Relaxed crystal structures

LiBe2As2 (P-3m1), relaxed in r2SCAN:
{"group": "P-3m1", "cell": {"a": 3.625, "c": 6.83}, "sites": [["Li", "1a", 0, 0, 0], ["Be", "2d", "1/3", "2/3", 0.5921], ["As", "2d", "1/3", "2/3", 0.2675]]}

NaRh2As2 (I4/mmm), relaxed in r2SCAN:
{"group": "I4/mmm", "cell": {"a": 3.983, "c": 12.112}, "sites": [["Na", "2a", 0, 0, 0], ["Rh", "4d", 0, 0.5, 0.25], ["As", "4e", 0, 0, 0.3646]]}
